Relaxed structures from a DFT study of the aqueous equilibrium [Zn(H2O)6]²⁺ + C4H4O4²⁻ ⇌ [Zn(C4H4O4)(H2O)5] + H2O; ligand, in any protonation state: succinate

They can include metastable forms and fragments. Learned potentials proposed many of the starting structures.

A dissolved species (4 C, 14 H, 9 O and 1 Zn atoms, singlet), relaxed in B3LYP-D4 in a continuum of water:
28
pbc="F F F"
Zn 0.066 -1.377 0.413
O -1.061 0.296 -0.067
C -1.104 0.78 -1.249
O -1.131 0.075 -2.291
C -1.046 2.294 -1.361
C 0.367 2.814 -1.015
C 0.755 2.575 0.445
O 1.679 1.721 0.688
O 0.155 3.216 1.339
H -1.306 2.599 -2.384
H -1.78 2.733 -0.668
H 1.109 2.35 -1.681
H 0.383 3.901 -1.194
O -0.53 -2.331 -1.402
O -1.591 -2.169 1.537
O 1.16 -3.14 0.937
O 0.874 -0.388 2.136
O 1.779 -0.573 -0.604
H 1.836 0.375 -0.281
H -1.305 -2.902 -1.285
H -0.858 -1.514 -1.886
H -1.365 -2.52 2.414
H -2.287 -1.51 1.696
H 0.651 -3.964 0.871
H 1.508 -3.127 1.844
H 0.201 -0.191 2.806
H 1.196 0.495 1.807
H 1.648 -0.52 -1.563

A dissolved species (4 C, 12 H, 8 O and 1 Zn atoms, singlet), relaxed in B3LYP-D4 in a continuum of water:
25
pbc="F F F"
Zn 0.151 -0.088 -1.126
O -1.474 0.029 0.211
C -1.389 -0.666 1.285
O -1.42 -1.922 1.297
C -1.125 0.099 2.572
C 0.404 0.317 2.762
C 1.014 0.882 1.488
O 1.366 0.034 0.594
O 1.063 2.125 1.315
H -1.628 1.075 2.521
H -1.511 -0.46 3.437
H 0.56 1.01 3.601
H 0.883 -0.644 2.995
O -1.165 0.03 -2.808
O 1.864 -0.437 -2.359
O 0.411 2.03 -1.301
O -0.096 -2.214 -1.04
H 1.671 -0.905 -3.188
H -1.532 -0.831 -3.067
H -0.413 2.517 -1.457
H -0.632 -2.335 -0.211
H -0.755 0.386 -3.613
H 2.312 0.382 -2.627
H 0.731 -2.7 -0.894
H 0.709 2.285 -0.386

A dissolved species (4 C, 14 H, 9 O and 1 Zn atoms, singlet), relaxed in B3LYP-D4 in a continuum of water:
28
pbc="F F F"
Zn 0.807 1.057 -0.412
O 0 -3.525 0.345
C -0.304 -2.528 1.039
O 0.56 -1.785 1.625
C -1.783 -2.169 1.198
C -2.425 -1.643 -0.105
C -1.812 -0.316 -0.516
O -0.601 -0.355 -0.921
O -2.476 0.747 -0.4
H -2.32 -3.084 1.496
H -1.905 -1.427 2
H -3.506 -1.52 0.045
H -2.266 -2.374 -0.914
O 2.197 -0.556 -0.127
O 1.421 1.295 -2.466
O -0.632 2.629 -0.583
O 0.201 0.835 1.646
O 2.299 2.48 0.15
H 3.037 -0.296 0.282
H 1.751 -1.157 0.53
H 1.041 0.61 -3.041
H 2.381 1.237 -2.602
H -1.458 2.058 -0.57
H -0.617 3.057 -1.454
H 0.258 -0.153 1.805
H 0.822 1.241 2.27
H 3.201 2.266 -0.138
H 2.129 3.376 -0.184

A dissolved species (4 C, 12 H, 8 O and 1 Zn atoms, singlet), relaxed in B3LYP-D4 in a continuum of water:
25
pbc="F F F"
Zn 0.099 -0.05 -1.137
O -1.551 0.117 0.151
C -1.525 -0.581 1.226
O -1.598 -1.835 1.235
C -1.278 0.175 2.522
C 0.251 0.347 2.757
C 0.914 0.893 1.501
O 1.274 0.033 0.621
O 0.998 2.134 1.327
H -1.75 1.166 2.457
H -1.706 -0.372 3.373
H 0.402 1.036 3.599
H 0.694 -0.628 3.005
O -1.091 0.02 -2.907
O 1.858 -0.325 -2.327
O 0.271 2.083 -1.273
O -0.207 -2.172 -1.057
H 2.652 -0.459 -1.784
H -0.761 0.624 -3.592
H 0.64 2.319 -0.38
H -0.772 -2.276 -0.245
H -1.186 -0.841 -3.347
H 1.826 -1.088 -2.927
H 0.602 -2.678 -0.882
H 0.942 2.359 -1.917

A dissolved species with 12 outer waters (4 C, 38 H, 21 O and 1 Zn atoms, singlet), relaxed in B3LYP-D4 in a continuum of water:
64
pbc="F F F"
Zn 0.234 -1.172 -0.451
O -0.932 0.509 -1.044
C -1.031 0.944 -2.24
O -1.064 0.192 -3.25
C -1.057 2.452 -2.415
C 0.324 3.08 -2.119
C 0.774 2.925 -0.672
O 1.75 2.147 -0.414
O 0.171 3.575 0.223
H -1.345 2.696 -3.446
H -1.81 2.874 -1.735
H 1.082 2.645 -2.785
H 0.257 4.157 -2.335
O -0.333 -2.196 -2.246
O -1.437 -1.941 0.641
O 1.4 -2.8 0.182
O 1.005 0.045 1.15
O 1.903 -0.345 -1.556
H 1.931 0.609 -1.311
H -1.04 -2.847 -2.057
H -0.74 -1.447 -2.753
H -1.273 -1.974 1.625
H -2.304 -1.468 0.531
H 1.122 -3.68 -0.181
H 1.457 -2.916 1.16
H 0.312 0.3 1.815
H 1.291 0.895 0.734
H 1.802 -0.355 -2.538
O -2.432 4.281 0.431
H -2.486 4.845 1.218
H -1.464 4.136 0.283
O 0.66 3.226 2.867
H 0.56 3.347 1.885
H 1.604 3.062 3.005
O -3.857 -0.725 0.377
H -4.446 -1.002 1.095
H -3.565 0.189 0.615
O 0.571 -5.176 -0.864
H 0.645 -5.911 -0.237
H -0.391 -4.962 -0.902
O 1.496 -0.181 -4.284
H 0.541 -0.029 -4.119
H 1.538 -1.037 -4.736
O -2.501 1.547 0.906
H -1.869 1.281 0.193
H -2.62 2.519 0.796
O -1.931 -4.092 -0.967
H -2.834 -4.441 -0.963
H -1.879 -3.425 -0.241
O 1.611 -2.932 2.923
H 2.264 -2.19 3.013
H 2 -3.697 3.373
O -0.928 -1.891 3.278
H -0.015 -2.259 3.273
H -0.82 -0.919 3.341
O 4.085 2.575 -1.894
H 3.263 2.41 -1.382
H 4.713 1.916 -1.564
O -0.821 0.906 2.96
H -0.297 1.734 3.087
H -1.512 1.156 2.295
O 3.125 -0.701 2.746
H 2.407 -0.351 2.165
H 3.136 -0.115 3.517

A dissolved species with 12 outer waters (4 C, 36 H, 20 O and 1 Zn atoms, singlet), relaxed in B3LYP-D4 in a continuum of water:
61
pbc="F F F"
Zn -0.009 -0.453 -0.791
O -1.841 -0.481 0.408
C -1.835 -1.231 1.447
O -1.844 -2.485 1.367
C -1.717 -0.551 2.799
C -0.226 -0.375 3.205
C 0.568 0.241 2.068
O 0.943 -0.547 1.13
O 0.762 1.482 2.026
H -2.199 0.435 2.746
H -2.217 -1.155 3.568
H -0.179 0.267 4.095
H 0.203 -1.356 3.448
O -1.192 -0.042 -2.487
O 1.805 -0.76 -1.739
O 0.134 1.722 -0.591
O -0.351 -2.573 -0.936
H 1.711 -0.978 -2.698
H -1.367 -0.882 -2.963
H -0.794 2.043 -0.48
H -0.954 -2.779 -0.181
H -0.704 0.515 -3.152
H 2.489 -0.043 -1.675
H 0.464 -3.136 -0.815
H 0.53 1.835 0.31
O -1.048 -2.595 -3.56
H -0.883 -2.825 -2.614
H -1.647 -3.268 -3.914
O 0.269 1.251 -4.367
H 0.838 1.849 -3.833
H 0.792 0.434 -4.507
O -0.414 -4.042 3.09
H -1.013 -3.497 2.52
H -0.607 -4.961 2.851
O 1.289 -1.373 -4.352
H 0.481 -1.924 -4.224
H 1.899 -1.905 -4.885
O 1.645 2.846 -2.549
H 1.046 2.576 -1.808
H 1.63 3.814 -2.572
O 1.905 -3.013 1.929
H 1.139 -3.44 2.38
H 1.559 -2.129 1.661
O -0.582 3.211 3.684
H -0.098 2.557 3.125
H -1.497 3.222 3.317
O 3.622 1.239 -1.562
H 4.372 1.122 -2.166
H 3.061 1.938 -1.974
O -2.481 2.093 0.141
H -2.361 1.121 0.322
H -3.167 2.149 -0.542
O 1.832 -4.083 -0.54
H 1.969 -3.744 0.387
H 2.578 -3.734 -1.051
O -3.13 3.213 2.566
H -2.948 2.852 1.663
H -3.452 4.114 2.416
O 0.526 5.671 3.228
H 0.574 5.771 2.265
H 0.122 4.777 3.366
